Relaxed surfaces of Ga2SiS (I-42d)

Miller indices refer to the conventional cell with roughly a = 5.6 Å, c = 11.4 Å. A slab's termination, or an adsorbate's site, needn't be the most stable one. Unless it was free, the lattice is the bulk crystal's, which may come from another functional.

A (110) slab (12 Ga, 6 S and 6 Si atoms), relaxed in r2SCAN+rVV10:
24
Lattice="6.8229 0 0 -2.3626 6.4008 0 0 0 23.771" pbc="T T F"
Si 2.432 3.17 6.524
S 6.752 0.013 7.071
Ga 0.402 2.272 7.423
Ga 2.297 5.348 7.472
Ga 3.253 2.413 8.681
S 5.587 3.23 8.88
Si 3.3 0.063 9.036
Ga -1.284 5.654 9.02
S 2.151 3.282 10.808
Si 6.747 0.023 10.95
Ga -0.095 2.406 10.923
Ga 2.115 5.729 10.97
Ga 3.296 2.529 12.801
Si 5.565 3.223 12.821
Ga -1.277 5.607 12.848
S 3.332 0.082 12.963
Si 2.119 3.263 14.735
Ga -0.102 2.454 14.751
S 6.768 0.029 14.891
Ga 2.072 5.613 15.09
Ga 3.478 2.147 16.299
Ga -0.779 5.473 16.348
S 5.57 3.213 16.7
Si 1.251 6.371 17.247

A (101) slab (24 Ga, 12 S and 12 Si atoms), relaxed in r2SCAN+rVV10 with the first 22 atoms held:
48
Lattice="6.8229 0 0 -2.3626 10.0913 0 0 0 28.7853" pbc="T T F"
S 4.593 4.001 11.3
S 0 9.047 11.3
Ga 1.237 1.022 11.918
Ga 3.467 6.068 11.918
S 5.774 0.464 12.537
S 1.181 5.509 12.537
Ga 4.603 2.489 13.206
Ga 0.011 7.535 13.206
Si 2.363 1.971 13.774
Si 4.593 7.017 13.774
Ga 1.192 3.936 14.393
Ga 3.422 8.981 14.393
Si 5.774 3.479 15.011
Si 1.181 8.525 15.011
Ga 2.418 0.439 15.58
Ga 4.648 5.485 15.58
S 2.363 4.987 16.248
S -2.23 10.033 16.248
Ga 5.83 2.008 16.867
Ga 1.237 7.054 16.867
S 3.544 1.449 17.485
S -1.049 6.495 17.485
Ga 1.197 9.307 7.627
S -1.142 9.493 7.619
S 4.689 4.85 7.842
Ga 1.605 6.912 8.18
Ga 0.193 1.207 8.595
Si 4.666 1.035 8.725
Si -0.445 5.795 8.812
Ga 3.722 3.164 9.266
Ga -1.335 7.971 9.418
Si 1.429 2.596 10.012
Si 3.184 7.428 9.996
Ga 2.299 9.562 10.601
Ga 0.069 4.439 10.676
Ga 2.496 3.466 18.105
Ga 4.544 8.558 18.205
Si 0.253 3.064 18.623
Si 2.301 7.968 18.84
Ga -0.848 4.988 19.412
Ga 1.001 10.082 19.479
Si 3.798 4.125 19.973
Ga -0.308 1.439 20.175
Si -1.273 9.559 20.193
Ga 2.56 6.229 20.617
S 4.296 1.999 20.825
S 0.139 6.062 21.2
Ga 4.921 7.421 21.319

A (211) slab (20 Ga, 10 S and 10 Si atoms), relaxed in r2SCAN+rVV10 with the first 14 atoms held:
40
Lattice="6.8229 0 0 0.1324 10.3634 0 0 0 25.6364" pbc="T T F"
Ga 4.669 9.681 10.861
Si 5.774 5.196 11.186
Ga 3.533 5.922 11.439
Si 4.593 1.497 11.789
Ga 2.352 2.193 12.114
S 3.544 8.161 12.391
Ga 1.258 8.917 12.741
S 2.363 4.462 12.993
Ga 0.077 5.248 13.27
Si 1.181 0.763 13.596
Ga 5.764 1.489 13.848
Si 0.132 7.427 14.198
Ga 4.715 8.123 14.523
S 5.774 3.728 14.8
Si 6.747 9.585 6.819
S 6.008 7.459 7.529
Ga 4.834 0.52 7.744
S 4.658 2.839 8.094
Ga 3.838 7.488 8.278
Si 3.326 9.662 8.86
Ga 1.033 10.184 8.912
Ga 2.687 3.608 8.97
Si 2.371 5.931 9.296
Ga 6.906 6.67 9.634
S 1.11 2.155 9.858
Ga 5.702 2.994 10.31
S 6.916 8.845 10.653
Ga 3.553 4.512 15.252
S 4.594 0.031 15.36
Ga 2.288 0.756 15.706
Si 3.571 6.748 16.099
Ga 1.324 7.432 16.271
Si 2.257 3.003 16.591
Ga 6.806 3.652 17.179
S 1.465 9.598 17.205
Ga 5.275 7.601 17.568
Ga 5.995 10.141 17.592
S 0.148 6.033 17.857
Ga 3.958 2.56 18.119
Si 6.027 1.947 18.873
